Relaxed structures: P63/mmc AgCoO2(10-10) on P-4m2 InGaAs2(100) [zincblende (110)]

2 cells of AgCoO2(10-10) on 3 of InGaAs2(100), with [1-210] along [001]; the film is strained by +3.9% and +1.2% in the plane and −1.4% along its normal. The learned potential PET-MAD placed the film on the substrate, for up to three pairs of terminations. DFT then relaxed up to 6 Å on each side of the interface, with the rest of the substrate held and the rest of the film rigid, and the same atoms of each slab alone.

The interface (36 Ag, 36 As, 36 Co, 18 Ga, 18 In and 72 O atoms), relaxed in r2SCAN+rVV10:
216
Lattice="0 5.929 0 -12.3861 0 0 0 0 60.48" pbc="T T F"
As -10.328 4.101 7.45
As -6.199 4.101 7.45
As -2.07 4.101 7.45
In -8.263 5.509 8.088
In -4.135 5.509 8.088
In -0.006 5.509 8.088
Ga -10.32 2.978 9.649
Ga -6.192 2.978 9.649
Ga -2.063 2.978 9.649
As -8.257 1.605 9.696
As -4.128 1.605 9.696
As 0 1.605 9.696
As -10.321 4.307 11.765
As -6.193 4.307 11.765
As -2.064 4.307 11.765
In -8.256 5.923 11.788
In -4.128 5.923 11.788
In 0.001 5.923 11.788
As -8.257 1.602 13.837
As -4.129 1.602 13.837
As 0 1.602 13.837
Ga -10.322 2.965 13.837
Ga -6.193 2.965 13.837
Ga -2.064 2.965 13.837
In -8.257 0 15.902
In -4.129 0 15.902
In 0 0 15.902
As -10.322 4.327 15.902
As -6.193 4.327 15.902
As -2.064 4.327 15.902
As -8.257 1.602 17.966
As -4.129 1.602 17.966
As 0 1.602 17.966
Ga -10.322 2.965 17.966
Ga -6.193 2.965 17.966
Ga -2.064 2.965 17.966
In -8.257 0 20.03
In -4.129 0 20.03
In 0 0 20.03
As -10.322 4.327 20.03
As -6.193 4.327 20.03
As -2.064 4.327 20.03
As -8.257 1.602 22.095
As -4.129 1.602 22.095
As 0 1.602 22.095
Ga -10.322 2.965 22.095
Ga -6.193 2.965 22.095
Ga -2.064 2.965 22.095
In -8.257 0 24.159
In -4.129 0 24.159
In 0 0 24.159
As -10.322 4.327 24.159
As -6.193 4.327 24.159
As -2.064 4.327 24.159
As -8.26 1.626 26.182
Ga -10.355 2.964 26.217
Ga -6.164 2.964 26.216
Ga -2.067 2.95 26.187
As -4.114 1.581 26.272
As -0.019 1.581 26.272
As -2.068 4.371 28.223
In -8.262 5.855 28.165
As -10.371 4.36 28.256
As -6.152 4.36 28.255
In -4.133 0.039 28.412
In -0.004 0.039 28.412
Ga -2.07 2.768 30.022
As -8.264 1.634 30.051
Ga -10.412 2.805 30.143
Ga -6.115 2.805 30.141
As -4.056 1.546 30.592
As -0.085 1.545 30.593
O -10.409 3.19 32.04
O -6.12 3.19 32.037
O -10.4 0.078 32.138
Ag -8.264 0.113 32.105
O -6.129 0.079 32.135
Ag -8.264 3.217 32.239
Co -11.377 1.588 32.775
Co -5.152 1.589 32.773
Co -11.338 4.631 32.859
Co -5.191 4.631 32.857
Ag -2.072 0.154 33.517
Ag -2.072 3.107 33.511
O -12.339 0.152 33.594
O -4.192 0.153 33.593
O -12.362 3.096 33.557
O -4.168 3.097 33.556
O -10.434 1.641 34.441
O -6.096 1.641 34.438
Ag -8.266 1.616 34.481
O -10.464 4.579 34.464
O -6.069 4.579 34.46
Ag -8.266 4.652 34.519
Co -11.385 0.153 35.239
Co -5.148 0.152 35.236
Co -11.4 3.106 35.222
Co -5.132 3.107 35.22
O -12.332 1.627 36.026
O -4.202 1.628 36.024
Ag -2.074 1.629 36.001
O -12.339 4.599 36.028
O -4.193 4.6 36.027
Ag -2.073 4.596 36.003
O -10.41 0.149 36.87
O -6.125 0.148 36.866
Ag -8.268 0.158 36.891
O -10.415 3.116 36.857
Ag -8.267 3.112 36.869
O -6.12 3.116 36.853
Co -11.364 1.634 37.657
Co -5.171 1.632 37.654
Co -11.364 4.598 37.657
Co -5.171 4.597 37.654
O -12.319 0.142 38.449
O -4.218 0.157 38.447
O -12.319 3.106 38.449
O -4.218 3.121 38.447
Ag -2.075 0.138 38.457
Ag -2.075 3.103 38.457
O -10.412 1.642 39.301
Ag -8.268 1.619 39.291
O -6.127 1.626 39.298
O -10.412 4.607 39.301
Ag -8.268 4.584 39.291
O -6.127 4.591 39.298
Co -5.171 0.15 40.091
Co -11.364 0.152 40.094
Co -11.364 3.116 40.094
Co -5.171 3.114 40.091
O -12.319 1.624 40.886
O -4.218 1.639 40.884
Ag -2.075 1.62 40.894
O -12.319 4.589 40.886
O -4.218 4.604 40.884
Ag -2.075 4.585 40.894
Ag -8.268 0.137 41.727
O -6.127 0.144 41.734
O -10.412 0.16 41.738
O -10.412 3.125 41.738
Ag -8.268 3.101 41.727
O -6.127 3.108 41.734
Co -11.364 1.634 42.53
Co -5.171 1.632 42.527
Co -11.364 4.598 42.53
Co -5.171 4.597 42.527
O -12.319 0.142 43.323
Ag -2.075 0.138 43.331
O -4.218 0.157 43.321
O -12.319 3.106 43.323
O -4.218 3.121 43.321
Ag -2.075 3.103 43.331
O -10.412 1.642 44.174
Ag -8.268 1.619 44.164
O -6.127 1.626 44.171
O -10.412 4.607 44.174
Ag -8.268 4.584 44.164
O -6.127 4.591 44.171
Co -5.171 0.15 44.964
Co -11.364 0.152 44.967
Co -11.364 3.116 44.967
Co -5.171 3.114 44.964
O -12.319 1.624 45.759
O -4.218 1.639 45.757
Ag -2.075 1.62 45.767
O -12.319 4.589 45.759
O -4.218 4.604 45.757
Ag -2.075 4.585 45.767
Ag -8.268 0.137 46.601
O -6.127 0.144 46.608
O -10.412 0.16 46.611
O -10.412 3.125 46.611
Ag -8.268 3.101 46.601
O -6.127 3.108 46.608
Co -11.364 1.634 47.404
Co -5.171 1.632 47.4
Co -11.364 4.598 47.404
Co -5.171 4.597 47.4
O -4.231 0.149 48.194
Ag -2.074 0.144 48.207
O -12.305 0.151 48.197
O -12.305 3.116 48.197
O -4.231 3.113 48.194
Ag -2.074 3.108 48.207
O -10.393 1.634 49.037
O -6.141 1.631 49.035
O -10.393 4.598 49.037
O -6.141 4.596 49.035
Ag -8.267 1.627 49.064
Ag -8.267 4.592 49.064
Co -5.205 0.149 49.823
Co -11.331 0.152 49.826
Co -11.331 3.116 49.826
Co -5.205 3.114 49.823
O -12.285 1.634 50.572
O -4.253 1.631 50.571
Ag -2.074 1.627 50.63
O -12.285 4.598 50.572
O -4.253 4.596 50.571
Ag -2.074 4.591 50.63
O -10.418 0.15 51.522
Ag -8.268 0.147 51.531
O -6.119 0.15 51.518
O -10.418 3.114 51.522
Ag -8.268 3.111 51.531
O -6.119 3.114 51.518
Co -11.502 1.631 52.22
Co -5.034 1.631 52.216
Co -11.502 4.595 52.22
Co -5.034 4.596 52.216
O -12.378 0.147 52.959
O -4.155 0.147 52.952
Ag -2.073 0.149 53.033
O -12.378 3.112 52.959
O -4.155 3.112 52.952
Ag -2.073 3.114 53.033

The strained slab of P63/mmc AgCoO2(10-10) alone (36 Ag, 36 Co and 72 O atoms), relaxed in r2SCAN+rVV10:
144
Lattice="0 5.929 0 -12.3861 0 0 0 0 34.56" pbc="T T F"
Ag -8.268 0.176 6.757
Ag -8.268 3.14 6.757
O -10.345 0.176 6.867
O -6.19 0.176 6.864
O -10.346 3.14 6.867
O -6.19 3.14 6.864
Co -11.233 1.658 7.604
Co -5.304 1.658 7.602
Co -11.233 4.623 7.604
Co -5.303 4.622 7.602
O -12.32 0.176 8.294
O -4.217 0.176 8.292
Ag -2.075 0.175 8.299
O -12.32 3.14 8.294
O -4.216 3.14 8.292
Ag -2.075 3.139 8.299
O -10.441 1.658 9.24
Ag -8.269 1.656 9.151
O -6.097 1.658 9.237
O -10.44 4.623 9.24
Ag -8.269 4.621 9.151
O -6.097 4.623 9.238
Co -11.396 0.176 9.987
Co -5.141 0.176 9.984
Co -11.396 3.141 9.987
Co -5.141 3.141 9.984
O -12.341 1.658 10.778
O -4.195 1.658 10.776
Ag -2.075 1.655 10.761
O -12.342 4.622 10.779
O -4.196 4.623 10.776
Ag -2.076 4.62 10.761
O -10.417 0.177 11.616
Ag -8.269 0.172 11.592
O -6.121 0.176 11.612
O -10.417 3.141 11.616
Ag -8.269 3.137 11.592
O -6.121 3.141 11.612
Co -11.366 1.661 12.409
Co -5.173 1.659 12.405
Co -11.366 4.625 12.409
Co -5.173 4.623 12.405
O -12.32 0.169 13.201
O -4.22 0.183 13.199
Ag -2.076 0.165 13.209
O -12.32 3.133 13.201
O -4.22 3.148 13.199
Ag -2.076 3.129 13.209
Ag -8.269 1.646 14.042
O -6.128 1.653 14.049
Ag -8.269 4.61 14.042
O -6.128 4.617 14.049
O -10.413 1.669 14.052
O -10.413 4.633 14.052
Co -11.366 0.178 14.845
Co -5.173 0.176 14.842
Co -11.366 3.143 14.845
Co -5.173 3.141 14.842
Ag -2.076 1.647 15.645
O -12.32 1.651 15.637
O -4.22 1.666 15.635
O -12.32 4.615 15.637
O -4.22 4.63 15.635
Ag -2.076 4.612 15.645
O -10.413 0.187 16.489
Ag -8.269 0.163 16.479
O -6.128 0.17 16.486
Ag -8.269 3.128 16.479
O -6.128 3.135 16.486
O -10.413 3.151 16.489
Co -11.366 1.661 17.282
Co -5.173 1.659 17.279
Co -11.366 4.625 17.282
Co -5.173 4.623 17.279
O -12.32 0.169 18.074
O -4.22 0.183 18.072
Ag -2.076 0.165 18.082
O -12.32 3.133 18.074
O -4.22 3.148 18.072
Ag -2.076 3.129 18.082
Ag -8.269 1.646 18.915
O -10.413 1.669 18.926
O -6.128 1.653 18.922
O -10.413 4.633 18.926
Ag -8.269 4.61 18.915
O -6.128 4.617 18.922
Co -11.366 0.178 19.718
Co -5.173 0.176 19.715
Co -11.366 3.143 19.718
Co -5.173 3.141 19.715
Ag -2.076 1.647 20.518
O -12.32 1.651 20.51
O -4.22 1.666 20.508
O -12.32 4.615 20.51
O -4.22 4.63 20.508
Ag -2.076 4.612 20.518
O -10.413 0.187 21.362
Ag -8.269 0.163 21.352
O -6.128 0.17 21.359
Ag -8.269 3.128 21.352
O -6.128 3.135 21.359
O -10.413 3.151 21.362
Co -11.366 1.661 22.155
Co -5.173 1.659 22.152
Co -11.366 4.625 22.155
Co -5.173 4.623 22.152
O -12.306 0.178 22.948
O -4.232 0.175 22.945
O -12.306 3.142 22.948
O -4.232 3.14 22.945
Ag -2.075 0.17 22.958
Ag -2.075 3.135 22.958
O -10.394 1.66 23.788
Ag -8.268 1.654 23.815
O -6.143 1.658 23.786
O -10.394 4.625 23.788
Ag -8.268 4.618 23.815
O -6.143 4.622 23.786
Co -11.332 0.178 24.577
Co -5.206 0.176 24.574
Co -11.332 3.143 24.577
Co -5.206 3.14 24.574
O -12.287 1.66 25.324
O -4.254 1.658 25.322
O -12.287 4.625 25.324
O -4.254 4.622 25.322
Ag -2.076 1.653 25.381
Ag -2.076 4.618 25.381
O -10.42 0.176 26.273
Ag -8.27 0.173 26.283
O -6.12 0.176 26.27
O -10.42 3.141 26.273
Ag -8.27 3.138 26.283
O -6.12 3.141 26.27
Co -11.503 1.657 26.971
Co -5.035 1.658 26.967
Co -11.503 4.622 26.971
Co -5.035 4.623 26.967
O -12.379 0.174 27.71
O -4.156 0.174 27.703
O -12.379 3.138 27.71
O -4.156 3.139 27.703
Ag -2.074 0.176 27.784
Ag -2.074 3.14 27.784

The interface (36 Ag, 36 As, 36 Co, 18 Ga, 18 In and 72 O atoms), relaxed in r2SCAN+rVV10:
216
Lattice="0 5.929 0 -12.3861 0 0 0 0 60.48" pbc="T T F"
As -8.261 1.472 7.337
As -4.133 1.472 7.337
As -0.004 1.472 7.337
Ga -10.325 2.571 8.105
Ga -6.197 2.571 8.105
Ga -2.068 2.571 8.105
In -8.256 0.029 9.572
In -4.128 0.029 9.572
In 0.001 0.029 9.572
As -10.323 4.346 9.766
As -6.194 4.346 9.766
As -2.065 4.346 9.766
As -12.384 1.565 11.742
As -8.255 1.565 11.742
As -4.127 1.565 11.742
Ga -10.32 2.944 11.808
Ga -6.191 2.944 11.808
Ga -2.063 2.944 11.808
In -8.257 0 13.843
In -4.129 0 13.843
In 0 0 13.843
As -10.322 4.327 13.843
As -6.193 4.327 13.843
As -2.064 4.327 13.843
As -8.257 1.602 15.908
As -4.129 1.602 15.908
As 0 1.602 15.908
Ga -10.322 2.965 15.908
Ga -6.193 2.965 15.908
Ga -2.064 2.965 15.908
In -8.257 0 17.972
In -4.129 0 17.972
In 0 0 17.972
As -10.322 4.327 17.972
As -6.193 4.327 17.972
As -2.064 4.327 17.972
As -8.257 1.602 20.036
As -4.129 1.602 20.036
As 0 1.602 20.036
Ga -10.322 2.965 20.036
Ga -6.193 2.965 20.036
Ga -2.064 2.965 20.036
In -8.257 0 22.101
In -4.129 0 22.101
In 0 0 22.101
As -10.322 4.327 22.101
As -6.193 4.327 22.101
As -2.064 4.327 22.101
As -8.257 1.602 24.165
As -4.129 1.602 24.165
As 0 1.602 24.165
Ga -10.322 2.965 24.165
Ga -6.193 2.965 24.165
Ga -2.064 2.965 24.165
As -2.064 4.375 26.134
In -12.344 0.012 26.239
In -4.168 0.013 26.24
In -8.256 0.026 26.253
As -10.296 4.325 26.264
As -6.216 4.325 26.264
Ga -2.063 2.94 28.106
As -12.35 1.655 28.292
As -4.162 1.654 28.293
As -8.255 1.646 28.355
Ga -10.311 3.016 28.387
Ga -6.2 3.017 28.387
As -2.062 4.321 30.014
In -12.281 5.713 30.065
In -4.229 5.713 30.067
In -8.253 5.772 30.209
As -10.245 4.201 30.597
As -6.263 4.198 30.599
Ag -2.06 2.843 32.162
O -12.334 5.912 32.225
O -4.173 5.912 32.226
O -12.331 2.798 32.255
O -4.176 2.798 32.258
Ag -2.06 5.906 32.318
Co -11.361 4.316 32.876
Co -5.145 4.316 32.879
Co -11.395 1.422 32.987
Co -5.111 1.422 32.989
Ag -8.253 2.885 33.609
Ag -8.253 5.841 33.597
O -10.372 2.881 33.685
O -6.134 2.881 33.688
O -10.35 5.821 33.653
O -6.156 5.821 33.656
O -12.264 4.363 34.548
O -12.249 1.382 34.59
O -4.256 1.382 34.593
Ag -2.06 1.445 34.594
Ag -2.06 4.332 34.575
O -4.242 4.363 34.551
Co -11.319 2.881 35.343
Co -5.187 2.88 35.346
Co -11.307 5.832 35.33
Co -5.199 5.831 35.333
O -10.368 1.396 36.135
Ag -8.253 1.395 36.106
O -6.138 1.395 36.137
O -10.375 4.355 36.131
Ag -8.253 4.358 36.101
O -6.131 4.354 36.134
O -12.301 2.877 36.97
O -4.205 2.877 36.973
Ag -2.06 2.88 36.988
O -12.297 5.841 36.959
O -4.21 5.841 36.962
Ag -2.06 5.839 36.964
Co -11.35 1.394 37.759
Co -5.157 1.396 37.763
Co -11.35 4.359 37.759
Co -5.157 4.361 37.763
O -10.397 2.884 38.553
Ag -8.254 2.865 38.563
O -6.112 2.869 38.555
O -10.397 5.848 38.553
Ag -8.254 5.829 38.563
O -6.112 5.833 38.555
O -12.305 1.388 39.403
O -4.204 1.405 39.407
Ag -2.061 1.381 39.396
Ag -2.061 4.346 39.396
O -12.305 4.353 39.403
O -4.204 4.369 39.407
Co -11.35 2.877 40.196
Co -5.157 2.878 40.199
Co -11.35 5.841 40.196
Co -5.157 5.843 40.199
O -10.397 1.401 40.989
Ag -8.254 1.383 40.999
O -6.112 1.386 40.991
Ag -8.254 4.347 40.999
O -10.397 4.366 40.989
O -6.112 4.351 40.991
O -12.305 2.87 41.84
O -4.204 2.887 41.843
Ag -2.061 2.863 41.833
O -12.305 5.835 41.84
Ag -2.061 5.828 41.833
O -4.204 5.851 41.843
Co -11.35 1.394 42.633
Co -5.157 1.396 42.636
Co -11.35 4.359 42.633
Co -5.157 4.361 42.636
O -10.397 2.884 43.426
Ag -8.254 2.865 43.436
O -6.112 2.869 43.428
O -10.397 5.848 43.426
Ag -8.254 5.829 43.436
O -6.112 5.833 43.428
O -12.305 1.388 44.276
O -4.204 1.405 44.28
Ag -2.061 1.381 44.269
Ag -2.061 4.346 44.269
O -12.305 4.353 44.276
O -4.204 4.369 44.28
Co -11.35 2.877 45.069
Co -5.157 2.878 45.073
Co -11.35 5.841 45.069
Co -5.157 5.843 45.073
O -10.397 1.401 45.863
Ag -8.254 1.383 45.873
O -6.112 1.386 45.865
Ag -8.254 4.347 45.873
O -10.397 4.366 45.863
O -6.112 4.351 45.865
O -12.305 2.87 46.713
O -4.204 2.887 46.716
Ag -2.061 2.863 46.706
O -12.305 5.835 46.713
Ag -2.061 5.828 46.706
O -4.204 5.851 46.716
Co -11.35 1.394 47.506
Co -5.157 1.396 47.509
Co -11.35 4.359 47.506
Co -5.157 4.361 47.509
O -10.41 2.875 48.3
Ag -8.252 2.87 48.312
O -6.098 2.878 48.302
O -10.41 5.84 48.3
Ag -8.252 5.835 48.312
O -6.098 5.842 48.302
O -12.32 1.393 49.141
O -4.186 1.396 49.142
O -12.32 4.358 49.141
O -4.186 4.36 49.142
Ag -2.059 1.389 49.169
Ag -2.059 4.354 49.169
Co -11.384 2.876 49.928
Co -5.123 2.878 49.931
Co -11.384 5.84 49.928
Co -5.123 5.843 49.931
O -10.431 1.393 50.676
Ag -8.253 1.389 50.736
O -6.078 1.396 50.678
O -10.431 4.358 50.676
Ag -8.253 4.353 50.736
O -6.078 4.36 50.678
O -12.297 2.876 51.624
O -4.211 2.876 51.628
Ag -2.061 2.873 51.637
O -12.297 5.841 51.624
O -4.211 5.841 51.628
Ag -2.061 5.838 51.637
Co -11.213 1.393 52.321
Co -5.294 1.393 52.325
Co -11.213 4.358 52.321
Co -5.294 4.357 52.325
O -10.333 2.874 53.057
Ag -8.252 2.876 53.138
O -6.17 2.874 53.064
O -10.333 5.838 53.057
Ag -8.252 5.84 53.138
O -6.17 5.838 53.064
